Relaxed structures from a DFT study of an N vacancy near the interface of Si3N4 on the polar faces of Al0.25Ga0.75N

They can include metastable forms and reference structures, such as a clean host or a free molecule. Learned potentials proposed many of the starting structures, and made any amorphous part.

A periodic cell (Al40Ga110H42N291Si100, charge +2, net moment 1 μB), relaxed in HSE06:
583
Lattice="11.0371 11.4701 0 -11.9201 11.4701 0 -0.3003 -0.2072 23.7841" pbc="T T T"
H -4.161 10.305 0.01
H 7.321 10.279 0.008
N -1.251 1.24 0.437
N 0.079 6.63 0.528
N -1.713 12.668 0.467
N -0.393 18.103 0.531
N -2.26 4.382 0.597
N -2.738 15.879 0.674
N 5.679 16.489 0.733
N 2.139 8.897 0.848
N -0.9 9.681 0.819
N -7.16 11.073 0.766
N 4.314 11.073 0.75
N -4.91 13.444 0.791
N 6.56 13.444 0.767
N -8.054 14.184 0.837
N 3.398 14.18 0.822
N 0.317 14.991 0.831
N -5.811 16.496 0.779
N 1.696 20.368 0.841
N -1.342 21.159 0.82
N 0.79 3.524 0.918
N 3.118 5.801 0.925
N -3.148 7.366 0.903
N -6.217 8.038 0.903
N 5.259 8.043 0.914
N 1.205 11.884 0.944
N 2.674 17.272 0.944
N -3.6 18.845 0.921
N -3.991 10.412 0.998
N 7.486 10.419 0.992
N -10.266 11.884 0.954
Ga 8.3 13.964 1.236
Ga -1.321 7.867 1.337
Al -2.214 10.968 1.32
Al 9.263 10.968 1.312
Ga -3.162 13.967 1.25
Ga -1.765 19.332 1.337
Al 0.431 1.661 1.39
Ga -0.512 4.89 1.399
Ga -3.62 5.564 1.413
Ga 1.822 7.052 1.393
Al 0.852 10.191 1.425
Ga -5.364 11.738 1.422
Ga 6.106 11.739 1.409
Ga -8.536 12.36 1.442
Ga 2.928 12.361 1.432
Al -0.025 13.146 1.353
Ga -6.2 14.654 1.417
Ga 5.255 14.656 1.379
Ga -0.958 16.342 1.395
Al 4.337 17.735 1.44
Ga 1.362 18.517 1.37
Al 0.416 21.656 1.426
Ga 2.655 4.1 1.51
Al 4.778 6.271 1.457
Ga -4.476 8.624 1.541
Ga -7.563 9.324 1.493
Ga 3.917 9.333 1.497
Ga 2.147 15.565 1.453
Ga -4.066 17.047 1.455
Ga 7.003 8.629 1.551
N -2.674 2.517 3.231
N -2.24 10.936 3.233
N 9.239 10.943 3.223
N 0.37 1.752 3.284
N -0.506 4.849 3.301
N -3.633 5.539 3.334
N -1.361 7.839 3.288
N 0.872 10.074 3.328
N -0.074 13.224 3.267
N -3.118 13.985 3.253
N 5.232 14.789 3.335
N -0.949 16.317 3.305
N -1.808 19.314 3.292
N 0.432 21.546 3.329
N 2.598 4.058 3.43
N -6.639 6.325 3.359
N 4.831 6.326 3.374
N 1.75 7.107 3.374
N -4.516 8.608 3.444
N -7.569 9.319 3.415
N 3.909 9.322 3.418
N -5.381 11.673 3.367
N 6.095 11.675 3.353
N -8.414 12.425 3.385
N 3.062 12.423 3.374
N -6.243 14.789 3.366
N 2.142 15.524 3.396
N -4.084 17.018 3.372
N 1.302 18.58 3.363
N 6.959 8.613 3.453
Ga -1.374 1.241 3.945
Ga -2.266 4.285 3.949
Ga -0.921 9.65 3.934
Ga -10.217 11.91 3.931
Ga 1.254 11.917 3.918
Ga -1.812 12.711 3.944
Ga -4.907 13.478 3.939
Ga 6.563 13.482 3.919
Al 2.611 17.298 3.916
Ga -1.362 21.118 3.931
Ga 0.816 3.521 3.971
Al 3.057 5.832 3.954
Ga -0.021 6.61 3.998
Ga -3.136 7.337 3.97
Al -6.251 8.075 4.01
Al 5.226 8.078 4.018
Al 2.15 8.856 4.001
Ga -4.014 10.431 3.971
Ga 7.462 10.436 3.966
Ga -7.12 11.139 4.038
Ga 4.355 11.144 4.032
Ga -7.996 14.217 4.01
Ga 3.471 14.225 3.979
Ga 0.37 14.99 3.962
Ga -2.707 15.755 3.957
Al -5.821 16.525 3.983
Al 5.66 16.523 3.958
Ga -0.464 18.077 3.991
Ga -3.578 18.812 3.985
Al 1.71 20.32 3.996
N -5.361 5.042 5.843
N 2.565 17.313 5.84
N -1.377 1.228 5.89
N 0.782 3.545 5.92
N -2.219 4.299 5.893
N 3.006 5.843 5.866
N -0.023 6.558 5.942
N -3.136 7.357 5.904
N -6.278 8.128 5.887
N 5.198 8.126 5.894
N -9.307 8.851 5.895
N 2.17 8.85 5.9
N -0.937 9.65 5.882
N -4.05 10.453 5.92
N 7.429 10.455 5.915
N -10.217 11.93 5.896
N 1.258 11.93 5.888
N -1.818 12.696 5.894
N -4.926 13.426 5.906
N 6.554 13.428 5.887
N -8.017 14.218 5.943
N 3.461 14.22 5.918
N 0.338 15.013 5.915
N -2.664 15.768 5.904
N -5.808 16.512 5.866
N -0.467 18.028 5.939
N -3.579 18.829 5.917
N -1.379 21.121 5.879
N -7.103 11.128 5.986
N 4.375 11.128 5.98
Ga -2.713 2.498 6.509
Ga 2.577 4.049 6.534
Al -0.49 4.801 6.525
Ga -3.6 5.558 6.494
Ga -6.698 6.319 6.507
Ga 4.783 6.32 6.529
Al 1.728 7.095 6.502
Ga -1.361 7.873 6.533
Ga -4.497 8.642 6.503
Ga 6.981 8.643 6.506
Al -7.577 9.362 6.523
Al 3.901 9.363 6.524
Ga -10.64 10.143 6.549
Ga 0.837 10.147 6.55
Ga -2.263 10.916 6.546
Ga 9.216 10.915 6.541
Al -5.366 11.681 6.538
Al 6.112 11.683 6.525
Ga -3.152 13.967 6.519
Ga -6.243 14.728 6.546
Ga 5.233 14.73 6.522
Ga 2.133 15.521 6.515
Al -0.932 16.271 6.523
Ga -4.041 17.026 6.505
Al 1.287 18.562 6.488
Ga -1.801 19.343 6.534
Ga 0.391 1.736 6.558
Ga -8.459 12.431 6.574
Ga 3.017 12.436 6.557
Ga -0.051 13.207 6.556
N -2.721 2.503 8.449
N -0.485 4.79 8.419
N -3.65 5.556 8.428
N 1.727 7.094 8.39
N -4.531 8.627 8.447
N 6.944 8.623 8.449
N -7.554 9.329 8.414
N 3.924 9.325 8.414
N -5.383 11.687 8.441
N 6.096 11.686 8.427
N -0.929 16.26 8.418
N -4.094 17.022 8.44
N 1.285 18.566 8.377
N 0.418 1.7 8.526
N 2.612 4.006 8.493
N -6.65 6.316 8.466
N 4.827 6.313 8.486
N -1.371 7.91 8.473
N -10.631 10.19 8.519
N 0.847 10.191 8.523
N -2.268 10.914 8.498
N 9.212 10.913 8.49
N -8.495 12.47 8.533
N 2.982 12.472 8.518
N -0.024 13.17 8.526
N -3.164 13.97 8.46
N -6.288 14.754 8.502
N 5.191 14.755 8.479
N 2.17 15.479 8.475
N -1.814 19.38 8.474
Ga -2.28 4.312 9.022
Al -5.373 5.034 9.041
Ga -0.039 6.604 9.027
Ga -3.163 7.363 9.015
Al -6.254 8.089 9.025
Al 5.223 8.086 9.035
Ga -2.72 15.779 9.032
Ga -0.479 18.072 9.024
Ga -3.606 18.829 9.018
Ga -1.391 1.234 9.101
Ga 0.843 3.514 9.133
Ga 3.023 5.813 9.101
Ga -9.324 8.855 9.107
Ga 2.155 8.857 9.111
Ga -4.054 10.409 9.089
Ga 7.426 10.406 9.077
Ga -7.167 11.132 9.07
Ga 4.309 11.133 9.052
Ga -1.832 12.706 9.11
Ga -4.94 13.468 9.103
Ga 6.537 13.469 9.081
Al -8.021 14.227 9.114
Al 3.456 14.23 9.092
Ga 0.402 14.986 9.125
Al -5.814 16.502 9.063
Ga 2.581 17.286 9.082
Ga -0.92 9.693 9.19
Al -10.202 11.922 9.168
Al 1.277 11.926 9.164
Ga -1.36 21.162 9.186
N -2.289 4.316 10.947
N -5.356 5.003 10.934
N -3.136 7.389 10.925
N -6.269 8.086 10.915
N 5.204 8.078 10.927
N -0.464 18.111 10.948
N -3.583 18.851 10.927
N -1.416 1.293 11.043
N -0.023 6.643 10.952
N 7.423 10.406 11.038
N -7.219 11.047 11.012
N 4.256 11.045 10.991
N -8.022 14.236 11.017
N 3.457 14.238 10.993
N -2.729 15.781 10.956
N -5.799 16.471 10.961
N 2.519 17.314 11.029
N 0.813 3.495 11.133
N 2.96 5.838 11.052
N -9.306 8.807 11.077
N 2.173 8.804 11.082
N -4.058 10.416 11.056
N -10.238 11.922 11.092
N 1.247 11.926 11.093
N -1.856 12.766 11.054
N 6.588 13.448 11.051
N -4.891 13.452 11.078
N 0.373 14.968 11.122
N -0.927 9.755 11.214
N -1.367 21.224 11.205
Ga -0.516 4.866 11.517
Ga -6.701 6.273 11.548
Ga -0.957 16.336 11.523
Al 0.345 1.704 11.641
Al -2.701 2.577 11.554
Ga -3.627 5.627 11.564
Ga 4.776 6.264 11.578
Ga -1.382 7.901 11.612
Ga -4.5 8.599 11.566
Ga 6.976 8.593 11.564
Al -7.558 9.263 11.597
Al 3.922 9.265 11.597
Ga -5.467 11.64 11.607
Ga 6.017 11.634 11.571
Al -0.092 13.182 11.644
Al -3.139 14.048 11.583
Ga -6.258 14.702 11.646
Ga 5.223 14.704 11.618
Ga -4.061 17.089 11.581
Ga -1.826 19.369 11.599
Al 1.662 7.07 11.677
Ga -2.355 11.03 11.749
Ga 9.123 11.023 11.737
Ga -8.451 12.435 11.713
Ga 3.039 12.442 11.687
Al 1.222 18.542 11.673
Ga 2.596 4.053 11.789
Ga 2.154 15.531 11.768
Ga -10.543 10.118 11.861
Ga 0.936 10.121 11.854
H 0.223 1.495 13.221
H -0.212 12.979 13.222
H -8.221 12.601 13.302
H 3.327 12.618 13.285
N -2.554 2.941 13.36
N -6.479 6.107 13.448
N -5.856 11.505 13.443
N 5.618 11.462 13.398
N -2.989 14.415 13.391
N -0.698 5.199 13.45
N -3.416 5.778 13.48
N 4.986 6.09 13.491
N -1.491 7.809 13.513
N -4.508 8.284 13.459
N 6.961 8.27 13.456
N -1.136 16.671 13.452
N -3.856 17.237 13.498
N 0.937 18.632 13.547
N -1.943 19.284 13.492
N 1.379 7.149 13.556
N -7.432 8.689 13.553
N 4.043 8.682 13.563
N 2.485 15.758 13.646
N 2.925 4.264 13.68
N 5.105 14.613 13.714
N -9.913 9.84 13.82
N 1.556 9.834 13.81
N -2.928 11.486 13.817
N 8.548 11.464 13.785
N -6.381 14.617 13.78
H -0.038 4.523 13.859
Si -2.352 4.563 13.892
H -7.226 9.624 13.938
H 4.255 9.621 13.937
H 6.072 14.857 13.947
Si -2.779 16.037 13.928
H -0.474 16.005 13.874
Si -3.094 7.413 14.005
Si -6.003 7.615 14.036
Si 5.475 7.606 14.047
H -5.412 14.871 13.996
Si -3.536 18.877 14.001
Si -0.223 6.827 14.125
Si -0.671 18.311 14.109
Si 4.087 16.127 14.199
H 0.428 2.63 14.271
Si 2.365 8.351 14.3
H 9.284 10.975 14.338
H -0.015 14.116 14.3
Si -7.406 16.117 14.259
Si 1.929 19.823 14.308
H -2.194 10.987 14.365
Si 5.11 12.809 14.402
Si -4.549 11.209 14.496
Si 6.92 11.188 14.458
Si -6.343 12.832 14.476
Si 8.355 13.181 14.529
Si -3.105 13.203 14.578
N 0.519 3.367 14.983
N 0.09 14.857 15.003
Si 2.131 3.889 15.125
Si -10.584 10.611 15.117
Si 0.872 10.611 15.096
N 6.775 12.854 15.104
Si 1.707 15.382 15.108
N -4.685 12.871 15.169
N -10.413 12.285 15.395
N 1.049 12.281 15.372
N -0.829 10.639 15.545
N -1.254 22.118 15.531
N -2.317 4.311 15.559
N -2.732 15.788 15.597
N -1.424 1.815 15.73
N -3.021 7.863 15.721
N 4.183 11.939 15.746
N 2.897 14.216 15.688
N -3.468 19.33 15.708
N -5.802 7.662 15.751
N 5.683 7.652 15.769
N -4.913 10.192 15.794
N 6.559 10.184 15.767
N -7.296 11.963 15.81
N -1.846 13.306 15.785
N -8.618 14.229 15.775
N -0.396 6.768 15.902
N 4.229 16.315 15.933
N -0.849 18.257 15.864
Si -0.914 3.427 15.954
N 2.781 8.039 16.004
N -8.685 8.064 16.005
Si -1.32 14.929 16.021
N -7.306 16.316 16.017
Si -0.127 0.811 16.111
H -2.447 5.123 16.143
Si -0.565 12.274 16.14
Si 2.553 12.657 16.128
Si -8.943 12.663 16.204
H -2.888 16.581 16.202
N 1.476 16.729 16.241
N 1.867 5.231 16.255
Si -4.459 8.603 16.281
Si 7.032 8.609 16.274
Si -7.12 7.938 16.741
Si 4.35 7.96 16.714
N 1.28 10.044 16.733
Si 5.251 10.89 16.747
Si -2.129 19.055 16.742
Si -1.679 7.588 16.751
N -10.197 10.053 16.771
Si -6.231 10.875 16.781
Si 4.055 14.824 16.816
H 5.944 13.549 16.893
H -5.618 13.586 16.918
Si -7.506 14.836 16.935
Si 0.417 5.663 17.022
Si 2.97 16.874 17.041
Si 0.024 17.219 16.999
Si 3.337 5.413 17.08
Si -0.366 10.195 17.155
Si -0.819 21.686 17.153
N -0.522 4.141 17.439
Si -8.978 9.165 17.447
Si 2.499 9.183 17.414
N -7.242 9.58 17.392
N 4.227 9.589 17.363
N 5.207 13.835 17.543
N -0.877 15.681 17.468
H -4.725 6.269 17.613
N -6.322 13.852 17.616
H -5.139 17.542 17.712
N -0.177 0.349 17.844
N -1.106 8.871 17.821
N 2.126 12.835 17.776
N -1.624 20.389 17.781
N -2.081 6.425 17.938
N -0.601 11.772 17.869
N -9.415 12.88 17.851
N -2.543 17.904 17.941
N 3.586 18.18 17.942
N 3.988 6.734 17.955
N -4.391 8.787 18
N 7.125 8.825 17.987
N -5.066 11.615 18.031
N 6.387 11.62 17.996
N 3.024 15.483 18.044
N 3.328 4.061 18.155
H -9.938 12.114 18.246
H 1.56 12.103 18.176
H -3.105 13.579 18.373
N 0.137 18.211 18.437
Si -3.621 6.049 18.554
N 0.645 6.452 18.605
Si -1.774 3.838 18.658
Si -4.107 10.37 18.724
Si 7.393 10.428 18.686
Si -4.006 17.463 18.654
Si 2.196 14.214 18.778
Si 2.449 2.781 18.883
N -3.432 4.382 18.881
Si -1.873 15.35 18.907
N -1.974 2.168 19.035
Si -6.012 12.753 18.991
Si 5.441 12.783 18.961
N -2.295 13.664 18.983
N 2.041 8.84 19.141
N -9.359 8.824 19.182
N -3.599 15.892 19.203
Si -1.374 17.978 19.224
Si -1.117 0.687 19.267
Si -0.971 6.432 19.266
N 8.995 10.682 19.344
Si -1.563 12.146 19.29
H 8.096 13.526 19.329
N -2.49 10.643 19.362
Si -1.341 9.276 19.512
Si -1.805 20.761 19.476
Si 4.51 6.471 19.585
Si -4.987 8.136 19.555
Si 6.608 8.225 19.552
Si 3.791 17.766 19.657
Si 1.633 7.261 19.773
N 4.525 11.446 19.771
N -6.968 11.478 19.794
N 0.821 14.504 19.81
Si 1.137 18.727 19.779
N 0.935 2.823 19.863
N -1.102 4.845 19.901
N -1.02 16.446 19.935
N 3.318 13.786 19.983
N 4.918 16.392 20.024
N -6.553 16.458 20.002
N -3.969 6.86 20.064
N -6.588 7.93 20.112
N 4.979 8.051 20.056
N 6.677 9.851 20.145
N -8.354 13.89 20.126
N 2.097 17.329 20.117
N -4.429 18.358 20.097
Si -4.487 4.113 20.188
N -1.535 7.741 20.192
N -4.861 9.772 20.154
N -5.661 14.008 20.199
N 5.915 13.975 20.194
N -2.036 19.245 20.165
N 1.681 11.794 20.339
Si -4.825 15.497 20.313
Si -9.735 10.018 20.435
Si 1.719 10.078 20.412
N -9.767 11.736 20.404
N -0.447 21.325 20.415
N -0.013 9.855 20.504
Si 0.658 16.129 20.463
Si 4.823 9.836 20.608
Si 3.31 12.219 20.635
Si 4.406 14.841 20.611
Si -7.14 14.929 20.584
Si -6.702 9.748 20.653
Si -8.164 12.271 20.658
Si -0.059 3.91 20.76
Si 0.674 13.077 20.896
Si 1.11 1.456 21
H -0.374 10.668 21.018
N -0.938 12.398 20.998
H -0.828 22.098 20.972
N -0.503 0.808 21.064
Si -2.789 7.393 21.304
Si -3.226 18.853 21.327
H -0.307 19.685 21.338
N 0.807 7.268 21.385
H 0.38 8.205 21.375
N 0.241 18.828 21.395
N -8.318 9.86 21.53
N 3.161 9.9 21.466
Si -4.222 10.114 21.749
Si 7.271 10.126 21.758
N -4.109 4.356 21.937
N -3.553 11.763 22.012
N 7.926 11.774 22.032
N -4.574 15.777 22.03
N 0.633 4.756 22.111
N -3.282 8.76 22.139
N -1.207 3.054 22.186
N -1.921 6.081 22.229
N 8.189 8.763 22.155
N -5.938 10.163 22.242
N 5.54 10.184 22.222
N 0.321 16.298 22.177
N -2.385 17.507 22.217
N -7.814 12.419 22.329
N 3.615 12.412 22.311
N 4.069 15.113 22.269
N -7.414 15.164 22.271
Si -1.638 1.187 22.374
N 1.701 2.258 22.439
H -6 6.143 22.368
H 5.515 6.145 22.406
H -4.346 12.289 22.396
H 7.142 12.3 22.433
Si -2.109 12.726 22.381
N 1.223 13.77 22.382
N -1.812 14.504 22.377
Si -0.149 6.234 22.511
Si -0.611 17.71 22.498
Si -2.528 4.472 22.636
Si -2.957 15.874 22.689
Si -7.414 10.829 22.803
Si 4.055 10.836 22.787
Si -6.139 16.221 22.819
Si 5.329 16.222 22.764
Si -8.447 13.888 22.899
Si 2.973 13.88 22.89
Si -0.074 14.819 22.895
Si 0.505 3.325 23.03
H 1.913 8.678 23.614
H -1.244 9.464 23.582
H 1.466 20.149 23.606
H -1.678 20.929 23.582
H -3.503 7.333 23.681
H -6.491 7.888 23.668
H 4.99 7.883 23.679
H -3.959 18.785 23.696
